Relaxed structures from a DFT study of a free-standing (001) film of 6 cation layers cut from monoclinic (P21/c) HfO2; 2×1 cell, bare, doped with 2 N for O and 1 O vacancy per 53 Å² cell

They can include metastable forms, forms that only their symmetry keeps from distorting, and reference structures, such as a clean host or a free molecule. Many lattices were held, and may come from another functional. Learned potentials proposed many of the starting structures, and made any amorphous part.

A film (24 Hf, 2 N and 45 O atoms), relaxed in r2SCAN+rVV10:
71
Lattice="10.1736 0 0 0 5.1829 0 0 0 29.4" pbc="T T F"
O 4.022 1.526 7.021
O 9.11 1.525 7.026
O 1.243 4.18 7.353
O 6.333 4.18 7.353
Hf 2.797 0.252 7.929
Hf 7.884 0.251 7.933
Hf 0.069 2.785 8.17
Hf 5.157 2.784 8.166
O 1.561 1.554 8.685
O 6.649 1.554 8.684
O 3.582 3.889 9.072
O 8.667 3.888 9.078
O 3.933 1.227 9.589
O 9.019 1.225 9.596
O 0.811 3.544 10.085
O 5.897 3.541 10.083
Hf 2.463 2.383 10.491
Hf 7.55 2.384 10.495
Hf 4.713 4.968 10.868
Hf 9.797 4.966 10.875
O 1.249 0.967 11.272
O 6.342 0.962 11.266
O 3.138 3.885 11.807
O 8.225 3.884 11.815
O 3.587 1.352 12.157
O 8.675 1.356 12.17
O 0.381 4.261 12.746
O 5.47 4.265 12.736
Hf 2.047 0.243 13.104
Hf 7.137 0.238 13.107
Hf 4.27 2.827 13.502
Hf 9.353 2.826 13.52
O 0.836 1.67 13.882
O 5.935 1.678 13.864
O 2.712 3.93 14.451
O 7.802 3.931 14.465
O 3.174 1.281 14.773
O 8.257 1.276 14.79
O 5.049 3.544 15.34
O 10.138 3.557 15.378
Hf 1.627 2.396 15.727
Hf 6.697 2.385 15.728
Hf 3.835 4.965 16.124
Hf 8.922 4.969 16.145
O 5.507 0.948 16.492
O 0.369 1.003 16.529
O 2.307 3.862 17.045
O 7.405 3.851 17.067
O 2.73 1.326 17.433
O 7.844 1.33 17.46
O 4.69 4.171 17.904
O 9.701 4.261 18.044
Hf 6.294 0.169 18.347
Hf 1.125 0.315 18.379
Hf 3.465 2.831 18.725
Hf 8.513 2.78 18.8
O 5.015 1.482 19.185
O 0.028 1.707 19.365
N 2.027 4.126 19.633
N 6.955 3.838 19.684
O 7.481 1.257 20.227
O 2.436 1.507 20.302
O 4.34 3.554 20.557
Hf 1.086 2.957 20.879
O 9.404 3.737 20.873
Hf 5.827 2.31 21.016
Hf 3.298 5.078 21.239
Hf 7.746 4.677 21.27
O 4.955 0.798 21.955
O 2.009 4.032 22.3
O 6.783 3.415 22.379

A film (24 Hf, 2 N and 45 O atoms), relaxed in r2SCAN+rVV10:
71
Lattice="10.1736 0 0 0 5.1829 0 0 0 29.3" pbc="T T F"
O 4.06 1.498 6.993
O 9.151 1.496 7.005
O 6.364 4.154 7.347
O 1.271 4.155 7.352
Hf 2.839 0.223 7.906
Hf 7.927 0.219 7.912
Hf 0.102 2.749 8.16
Hf 5.192 2.747 8.151
O 1.609 1.532 8.658
O 6.699 1.532 8.653
O 3.613 3.855 9.055
O 8.697 3.851 9.066
O 3.98 1.19 9.553
O 9.065 1.185 9.57
O 0.83 3.488 10.096
O 5.918 3.483 10.083
Hf 2.507 2.349 10.464
Hf 7.594 2.351 10.47
Hf 4.749 4.937 10.847
Hf 9.833 4.937 10.866
O 1.303 0.91 11.233
O 6.4 0.902 11.219
O 3.167 3.852 11.79
O 8.256 3.853 11.802
O 3.636 1.324 12.107
O 8.72 1.338 12.136
O 5.487 4.261 12.734
O 0.388 4.27 12.776
Hf 2.094 0.21 13.072
Hf 7.183 0.199 13.072
Hf 4.306 2.786 13.472
Hf 9.381 2.794 13.512
O 0.897 1.684 13.823
O 6 1.673 13.799
O 2.739 3.89 14.431
O 7.829 3.901 14.454
O 3.223 1.234 14.691
O 8.314 1.223 14.732
O 5.062 3.462 15.336
O 10.112 3.452 15.457
Hf 6.745 2.342 15.68
Hf 1.668 2.36 15.672
Hf 3.9 4.944 16.075
Hf 8.948 4.974 16.141
O 0.468 0.874 16.438
O 5.579 0.863 16.405
O 2.288 3.882 17.022
O 7.43 3.812 17.061
O 7.86 1.303 17.317
O 2.816 1.37 17.285
O 4.647 4.21 17.9
Hf 6.346 0.102 18.321
Hf 1.347 0.243 18.288
O 9.59 4.426 18.291
Hf 3.373 2.861 18.708
Hf 8.416 2.725 18.766
O 5.012 1.515 19.022
O 10.155 1.571 19.163
O 6.895 3.75 19.613
N 1.881 4.004 19.654
N 7.483 1.16 20.012
O 2.418 1.368 19.981
Hf 9.2 0.15 20.4
O 4.356 3.584 20.505
Hf 5.775 2.14 20.72
O 9.298 3.387 20.774
Hf 0.989 2.606 21.027
Hf 3.096 4.934 21.216
O 0.236 0.869 21.749
O 4.672 0.93 21.801
O 2.07 3.653 22.307

A film (24 Hf, 2 N and 45 O atoms), relaxed in r2SCAN+rVV10:
71
Lattice="10.1736 0 0 0 5.1829 0 0 0 29.2" pbc="T T F"
O 4.041 1.492 6.976
O 9.128 1.493 6.983
O 1.259 4.147 7.314
O 6.349 4.147 7.32
Hf 2.817 0.218 7.885
Hf 7.906 0.217 7.892
Hf 5.174 2.746 8.128
Hf 0.087 2.75 8.13
O 1.582 1.521 8.64
O 6.672 1.523 8.641
O 3.597 3.852 9.031
O 8.683 3.853 9.043
O 3.955 1.189 9.539
O 9.042 1.189 9.551
O 0.828 3.509 10.045
O 5.907 3.494 10.053
Hf 2.485 2.35 10.443
Hf 7.571 2.348 10.452
Hf 4.732 4.936 10.828
Hf 9.815 4.932 10.835
O 1.266 0.934 11.227
O 6.369 0.915 11.216
O 3.153 3.852 11.767
O 8.238 3.851 11.781
O 3.609 1.321 12.094
O 8.695 1.327 12.12
O 0.398 4.225 12.705
O 5.478 4.245 12.708
Hf 2.068 0.207 13.051
Hf 7.161 0.201 13.064
Hf 4.287 2.784 13.455
Hf 9.357 2.798 13.482
O 0.839 1.629 13.843
O 5.964 1.655 13.803
O 2.722 3.89 14.415
O 7.807 3.897 14.44
O 3.19 1.238 14.677
O 8.286 1.238 14.728
O 5.047 3.474 15.314
O 10.148 3.542 15.338
Hf 1.638 2.37 15.647
Hf 6.721 2.343 15.672
Hf 3.87 4.938 16.067
Hf 8.944 4.956 16.134
O 5.533 0.886 16.414
O 0.378 1.008 16.523
O 2.256 3.874 17.032
O 7.383 3.834 17.054
O 2.774 1.338 17.25
O 7.824 1.312 17.342
O 4.621 4.201 17.884
O 9.688 4.25 18.036
Hf 6.301 0.127 18.309
Hf 1.268 0.262 18.294
Hf 3.329 2.795 18.667
Hf 8.408 2.779 18.746
O 4.967 1.532 19.022
O 9.983 1.421 19.286
O 6.891 3.805 19.627
O 1.863 3.968 19.589
N 7.379 1.232 20.047
N 2.309 1.361 19.975
O 4.306 3.652 20.425
O 9.375 3.559 20.618
Hf 9.033 0.32 20.694
Hf 5.724 2.229 20.702
Hf 0.987 2.633 21.05
Hf 3.162 5.072 21.175
O 4.682 1.012 21.866
O 10.104 1.217 22.023
O 1.979 3.873 22.224

A film (24 Hf, 2 N and 45 O atoms), relaxed in r2SCAN+rVV10:
71
Lattice="10.1736 0 0 0 5.1829 0 0 0 29.3" pbc="T T F"
O 4.029 1.526 7.01
O 9.117 1.526 7.003
O 1.251 4.18 7.34
O 6.331 4.184 7.351
Hf 2.806 0.249 7.917
Hf 7.893 0.252 7.913
Hf 0.077 2.781 8.152
Hf 5.161 2.781 8.16
O 1.571 1.553 8.667
O 6.661 1.558 8.665
O 3.584 3.885 9.066
O 8.673 3.886 9.06
O 3.942 1.22 9.577
O 9.032 1.223 9.568
O 0.816 3.536 10.067
O 5.893 3.524 10.087
Hf 2.472 2.381 10.476
Hf 7.559 2.377 10.474
Hf 4.715 4.963 10.862
Hf 9.806 4.964 10.851
O 6.354 0.944 11.241
O 1.262 0.96 11.251
O 3.142 3.878 11.803
O 8.23 3.88 11.793
O 8.685 1.35 12.135
O 3.597 1.351 12.145
O 0.393 4.256 12.714
O 5.461 4.278 12.749
Hf 2.056 0.235 13.087
Hf 7.146 0.236 13.084
Hf 4.275 2.815 13.5
Hf 9.36 2.825 13.484
O 5.955 1.693 13.835
O 0.841 1.662 13.857
O 7.804 3.925 14.437
O 2.716 3.92 14.451
O 8.277 1.275 14.75
O 3.171 1.26 14.752
O 10.152 3.564 15.312
O 5.036 3.51 15.375
Hf 1.622 2.394 15.7
Hf 6.724 2.388 15.7
Hf 3.822 4.939 16.122
Hf 8.943 4.972 16.115
O 5.477 0.945 16.441
O 0.415 0.993 16.523
O 7.398 3.875 17.022
O 2.291 3.844 17.075
O 2.782 1.322 17.38
O 7.812 1.344 17.4
O 9.797 4.175 17.887
O 4.589 4.253 18.026
Hf 1.218 0.227 18.346
Hf 6.214 0.267 18.294
Hf 8.548 2.855 18.708
Hf 3.438 2.672 18.79
O 10.027 1.464 19.189
O 5.179 1.725 19.259
O 1.878 3.829 19.624
N 7.116 4.148 19.614
N 2.356 1.235 20.129
O 7.542 1.548 20.336
O 9.493 3.638 20.487
O 4.29 3.689 20.799
Hf 6.181 2.967 20.85
Hf 0.711 2.264 21.004
Hf 2.685 4.702 21.216
Hf 8.384 5.092 21.224
O 9.954 0.88 22.02
O 1.628 3.508 22.297
O 7.082 4.04 22.274

A film (24 Hf, 2 N and 45 O atoms), relaxed in r2SCAN+rVV10:
71
Lattice="10.1736 0 0 0 5.1829 0 0 0 29.2" pbc="T T F"
O 9.103 1.543 7.01
O 3.997 1.555 7.014
O 1.231 4.196 7.35
O 6.304 4.211 7.352
Hf 2.78 0.274 7.924
Hf 7.871 0.273 7.917
Hf 0.055 2.8 8.162
Hf 5.136 2.806 8.162
O 1.543 1.567 8.69
O 6.644 1.591 8.656
O 3.56 3.914 9.077
O 8.648 3.898 9.057
O 9.008 1.233 9.575
O 3.919 1.25 9.577
O 0.789 3.559 10.088
O 5.871 3.551 10.086
Hf 2.449 2.402 10.491
Hf 7.545 2.414 10.468
Hf 4.686 4.989 10.858
Hf 9.784 4.991 10.872
O 6.333 0.973 11.223
O 1.233 0.99 11.285
O 3.111 3.907 11.812
O 8.214 3.91 11.786
O 3.579 1.38 12.138
O 8.67 1.385 12.136
O 5.429 4.317 12.741
O 0.367 4.279 12.767
Hf 2.053 0.247 13.102
Hf 7.101 0.28 13.057
Hf 4.265 2.84 13.514
Hf 9.361 2.822 13.51
O 5.94 1.735 13.828
O 0.815 1.646 13.914
O 7.791 3.965 14.406
O 2.688 3.924 14.484
O 3.176 1.28 14.712
O 8.223 1.324 14.712
O 5.046 3.536 15.373
O 10.081 3.465 15.459
Hf 6.726 2.446 15.745
Hf 1.633 2.372 15.755
Hf 8.855 5.013 15.979
Hf 3.824 5.021 16.116
O 5.568 0.92 16.433
O 0.384 0.788 16.546
O 2.24 3.928 17.078
N 7.653 3.849 17.174
O 7.867 1.27 17.377
N 2.82 1.395 17.374
O 4.667 4.243 17.929
Hf 6.314 0.161 18.292
Hf 1.401 0.374 18.3
Hf 3.495 2.832 18.723
Hf 8.375 2.69 18.764
O 0.065 1.834 18.955
O 5.165 1.689 19.136
O 2.04 4.061 19.619
O 6.978 3.954 19.708
O 7.432 1.303 20.093
O 2.323 1.396 20.161
O 9.512 3.891 20.18
O 4.341 3.653 20.621
Hf 0.759 2.564 20.91
Hf 5.85 2.446 21.058
Hf 8.239 4.966 21.227
Hf 3.104 5.003 21.287
O 9.729 1.176 21.705
O 4.68 1.039 21.872
O 7.143 3.619 22.19
O 1.792 3.79 22.165

A film (24 Hf, 2 N and 45 O atoms), relaxed in r2SCAN+rVV10:
71
Lattice="10.1736 0 0 0 5.1829 0 0 0 29.2" pbc="T T F"
O 4.043 1.545 6.999
O 9.166 1.529 7.002
O 1.296 4.176 7.315
O 6.371 4.198 7.331
Hf 2.829 0.265 7.911
Hf 7.932 0.261 7.908
Hf 0.119 2.795 8.144
Hf 5.196 2.798 8.14
O 6.698 1.577 8.64
O 1.581 1.541 8.705
O 8.713 3.884 9.043
O 3.623 3.909 9.052
O 3.969 1.25 9.558
O 9.06 1.22 9.573
O 0.879 3.602 10.041
O 5.933 3.547 10.058
Hf 2.505 2.408 10.476
Hf 7.599 2.403 10.458
Hf 4.757 4.993 10.834
Hf 9.839 4.973 10.868
O 6.401 0.968 11.211
O 1.229 1.059 11.34
O 3.176 3.919 11.788
O 8.276 3.899 11.77
O 3.616 1.383 12.098
O 8.73 1.362 12.144
O 0.467 4.179 12.727
O 5.509 4.309 12.699
Hf 2.089 0.269 13.079
Hf 7.184 0.252 13.061
Hf 9.408 2.781 13.534
Hf 4.342 2.851 13.466
O 5.978 1.714 13.777
O 0.781 1.479 14.102
O 7.844 3.896 14.378
O 2.732 3.97 14.445
O 3.254 1.329 14.645
O 8.254 1.247 14.742
O 5.026 3.555 15.327
O 10.14 3.468 15.425
Hf 1.793 2.547 15.647
Hf 6.708 2.411 15.696
Hf 8.766 4.891 16.118
Hf 3.838 5.081 16.14
O 5.513 0.993 16.477
N 7.374 3.848 17.049
O 2.313 3.949 17.065
N 2.522 1.366 17.256
O 7.929 1.314 17.357
O 9.816 4.438 17.841
O 4.63 4.288 17.949
Hf 6.332 0.219 18.316
Hf 1.306 0.218 18.482
Hf 3.461 2.794 18.649
Hf 8.556 2.889 18.641
O 0.086 1.765 18.99
O 5.1 1.665 19.091
O 7.082 3.981 19.633
O 2.038 3.913 19.661
O 7.449 1.321 20.06
O 2.333 1.254 20.17
O 9.497 3.73 20.434
O 4.379 3.627 20.529
Hf 5.883 2.417 21.003
Hf 0.78 2.459 20.996
Hf 8.216 4.963 21.24
Hf 3.177 4.924 21.317
O 4.734 1.002 21.846
O 9.756 1.067 21.779
O 1.905 3.667 22.201
O 7.037 3.652 22.164

A film (24 Hf, 2 N and 45 O atoms), relaxed in r2SCAN+rVV10:
71
Lattice="10.1736 0 0 0 5.1829 0 0 0 29.2" pbc="T T F"
O 4.061 1.517 6.997
O 9.184 1.502 6.995
O 1.319 4.147 7.308
O 6.396 4.165 7.314
Hf 2.848 0.238 7.909
Hf 7.95 0.233 7.9
Hf 0.139 2.767 8.137
Hf 5.219 2.773 8.132
O 6.711 1.542 8.639
O 1.597 1.511 8.704
O 3.647 3.882 9.05
O 8.735 3.859 9.037
O 3.984 1.224 9.558
O 9.078 1.195 9.561
O 5.965 3.536 10.035
O 0.903 3.58 10.03
Hf 7.617 2.375 10.45
Hf 2.523 2.38 10.476
Hf 4.77 4.959 10.827
Hf 9.862 4.95 10.857
O 6.398 0.96 11.219
O 1.245 1.038 11.341
O 3.193 3.891 11.787
O 8.297 3.875 11.77
O 3.634 1.349 12.101
O 8.741 1.341 12.117
O 0.489 4.151 12.705
O 5.549 4.236 12.667
Hf 7.201 0.213 13.037
Hf 2.104 0.24 13.08
Hf 4.363 2.816 13.477
Hf 9.422 2.766 13.522
O 5.972 1.627 13.82
O 0.777 1.444 14.101
O 2.75 3.929 14.441
O 7.844 3.866 14.402
O 3.251 1.295 14.646
O 8.285 1.212 14.671
O 5.068 3.544 15.309
O 10.171 3.493 15.381
Hf 1.791 2.504 15.642
Hf 6.734 2.327 15.693
Hf 8.771 4.92 16.094
Hf 3.839 5.026 16.139
O 5.445 1.012 16.495
O 7.347 3.866 16.987
O 2.323 3.897 17.065
N 2.486 1.313 17.261
N 7.924 1.32 17.294
O 9.799 4.354 17.809
O 4.675 4.21 17.905
Hf 6.35 0.258 18.308
Hf 1.291 0.149 18.49
Hf 3.473 2.756 18.632
Hf 8.593 2.788 18.635
O 5.083 1.601 19.127
O 0.078 1.675 19.055
O 7.14 3.967 19.552
O 2.053 3.851 19.654
O 7.451 1.311 20.079
O 2.336 1.196 20.177
O 9.542 3.686 20.448
O 4.412 3.62 20.496
Hf 0.801 2.407 21.026
Hf 5.881 2.385 21.011
Hf 8.243 4.928 21.207
Hf 3.202 4.891 21.318
O 9.761 1.03 21.806
O 4.731 0.99 21.872
O 7.036 3.649 22.127
O 1.945 3.627 22.205

A film (24 Hf, 2 N and 45 O atoms), relaxed in r2SCAN+rVV10:
71
Lattice="10.1736 0 0 0 5.1829 0 0 0 29.2" pbc="T T F"
O 4.027 1.488 7.011
O 9.072 1.502 7.021
O 6.319 4.143 7.367
O 1.216 4.154 7.351
Hf 2.791 0.212 7.909
Hf 7.863 0.224 7.945
Hf 5.141 2.745 8.174
Hf 0.043 2.751 8.163
O 1.555 1.528 8.651
O 6.628 1.514 8.728
O 3.566 3.845 9.04
O 8.643 3.853 9.084
O 3.93 1.185 9.571
O 9.014 1.192 9.584
O 0.777 3.491 10.085
O 5.891 3.537 10.112
Hf 2.434 2.34 10.45
Hf 7.561 2.38 10.499
Hf 4.731 4.975 10.887
Hf 9.803 4.95 10.888
O 1.265 0.908 11.246
O 6.308 1.013 11.338
O 3.148 3.842 11.761
O 8.21 3.89 11.844
O 3.557 1.299 12.108
O 8.684 1.351 12.116
O 0.399 4.258 12.758
O 5.436 4.326 12.841
Hf 2.077 0.181 13.138
Hf 7.157 0.265 13.149
Hf 4.208 2.778 13.362
Hf 9.351 2.776 13.509
O 0.913 1.701 13.826
O 5.895 1.823 13.956
O 7.76 3.883 14.48
N 3 3.932 14.572
N 8.333 1.231 14.749
O 3.211 1.327 14.736
O 0.005 3.551 15.334
Hf 6.932 2.27 15.69
Hf 1.68 2.468 15.665
Hf 8.986 4.964 16.112
Hf 3.722 5.103 16.164
O 5.554 0.854 16.382
O 0.498 0.939 16.483
O 7.459 3.793 17.061
O 2.276 3.881 17.145
O 2.79 1.338 17.396
O 7.852 1.265 17.463
O 4.76 4.022 17.675
O 9.744 4.256 18.006
Hf 6.267 0.164 18.278
Hf 1.169 0.242 18.36
Hf 3.455 2.829 18.712
Hf 8.534 2.815 18.747
O 5.072 1.565 19.103
O 0.021 1.688 19.16
O 2.006 3.997 19.645
O 7.068 3.99 19.621
O 2.343 1.337 20.138
O 7.432 1.346 20.176
O 4.418 3.72 20.407
O 9.438 3.659 20.568
Hf 5.86 2.439 21.02
Hf 0.773 2.44 21.063
Hf 3.151 4.97 21.256
Hf 8.207 4.978 21.297
O 9.775 1.036 21.877
O 4.672 1.07 21.852
O 1.958 3.687 22.189
O 6.955 3.705 22.184

A film (24 Hf, 2 N and 45 O atoms), relaxed in r2SCAN+rVV10:
71
Lattice="10.1736 0 0 0 5.1829 0 0 0 29.2" pbc="T T F"
O 4.039 1.497 6.997
O 9.105 1.503 6.999
O 6.346 4.144 7.317
O 1.26 4.152 7.324
Hf 2.813 0.224 7.908
Hf 7.887 0.226 7.91
Hf 0.079 2.761 8.138
Hf 5.171 2.756 8.142
O 1.571 1.529 8.651
O 6.643 1.511 8.691
O 8.677 3.865 9.049
O 3.592 3.847 9.052
O 3.941 1.179 9.56
O 9.025 1.208 9.56
O 0.826 3.533 10.047
O 5.93 3.558 10.039
Hf 2.483 2.368 10.452
Hf 7.563 2.375 10.466
Hf 9.827 4.963 10.844
Hf 4.715 4.929 10.868
O 1.263 0.972 11.243
O 6.289 1.012 11.312
O 3.146 3.858 11.799
O 8.232 3.893 11.786
O 3.616 1.329 12.096
O 8.66 1.359 12.101
O 5.51 4.164 12.722
O 0.402 4.258 12.701
Hf 2.091 0.234 13.081
Hf 7.125 0.231 13.054
Hf 4.237 2.713 13.534
Hf 9.387 2.827 13.455
O 0.796 1.633 13.816
O 5.862 1.498 14.063
O 2.664 3.842 14.426
O 7.785 3.936 14.445
N 3.167 1.218 14.743
O 8.3 1.289 14.663
O 10.083 3.532 15.325
O 5.051 3.534 15.386
Hf 1.585 2.31 15.649
Hf 6.834 2.511 15.614
Hf 3.634 4.87 16.013
Hf 8.875 5.024 16.113
O 0.363 0.944 16.508
O 2.229 3.805 17.032
O 7.347 3.908 17.07
N 7.524 1.324 17.263
O 2.731 1.287 17.409
O 4.619 4.388 17.839
O 9.68 4.206 17.938
Hf 1.136 0.214 18.343
Hf 6.316 0.154 18.465
Hf 8.46 2.75 18.631
Hf 3.44 2.841 18.648
O 5.086 1.694 19.011
O 10.085 1.596 19.134
O 1.952 3.939 19.585
O 7.043 3.852 19.656
O 2.263 1.279 20.106
O 7.337 1.192 20.166
O 4.338 3.655 20.448
O 9.406 3.609 20.518
Hf 0.7 2.371 21.028
Hf 5.802 2.395 21.009
Hf 3.059 4.915 21.232
Hf 8.187 4.878 21.321
O 4.603 1.002 21.79
O 9.713 0.978 21.879
O 1.855 3.633 22.154
O 6.926 3.608 22.203

A film (24 Hf, 2 N and 45 O atoms), relaxed in r2SCAN+rVV10:
71
Lattice="10.1736 0 0 0 5.1829 0 0 0 29.2" pbc="T T F"
O 4.029 1.483 7.005
O 9.088 1.486 7.025
O 1.237 4.138 7.33
O 6.33 4.134 7.349
Hf 2.794 0.207 7.902
Hf 7.869 0.212 7.939
Hf 5.154 2.739 8.162
Hf 0.055 2.752 8.152
O 1.548 1.509 8.658
O 6.634 1.504 8.717
O 3.584 3.85 9.035
O 8.662 3.852 9.068
O 3.928 1.187 9.566
O 9.014 1.195 9.602
O 0.802 3.509 10.061
O 5.904 3.522 10.089
Hf 2.434 2.329 10.451
Hf 7.553 2.353 10.513
Hf 4.725 4.95 10.857
Hf 9.813 4.947 10.874
O 1.259 0.923 11.27
O 6.301 0.982 11.315
O 3.157 3.815 11.759
O 8.231 3.887 11.807
O 3.568 1.268 12.111
O 8.663 1.342 12.18
O 0.43 4.222 12.727
O 5.458 4.271 12.783
Hf 2.088 0.169 13.147
Hf 7.144 0.198 13.152
Hf 4.243 2.742 13.354
Hf 9.352 2.837 13.507
O 0.891 1.647 13.865
O 5.935 1.767 13.978
N 7.785 3.907 14.524
N 3.051 3.905 14.568
O 3.225 1.301 14.73
O 8.376 1.266 14.8
O 0.079 3.575 15.322
Hf 6.949 2.324 15.709
Hf 1.699 2.436 15.662
Hf 8.978 4.904 16.112
Hf 3.742 5.088 16.166
O 5.542 0.907 16.42
O 0.48 0.942 16.489
O 7.446 3.783 17.127
O 2.298 3.872 17.142
O 2.791 1.325 17.396
O 7.874 1.261 17.433
O 4.781 4.02 17.679
O 9.761 4.204 17.973
Hf 1.165 0.232 18.344
Hf 6.275 0.177 18.288
Hf 3.459 2.825 18.71
Hf 8.534 2.799 18.769
O 5.074 1.566 19.12
O 0.01 1.652 19.178
O 2.01 3.994 19.64
O 7.077 3.997 19.643
O 2.348 1.339 20.138
O 7.434 1.346 20.169
O 4.422 3.721 20.408
O 9.452 3.663 20.561
Hf 5.86 2.44 21.028
Hf 0.778 2.432 21.066
Hf 3.152 4.97 21.253
Hf 8.211 4.972 21.301
O 9.772 1.039 21.886
O 4.675 1.068 21.857
O 1.96 3.687 22.186
O 6.968 3.697 22.195
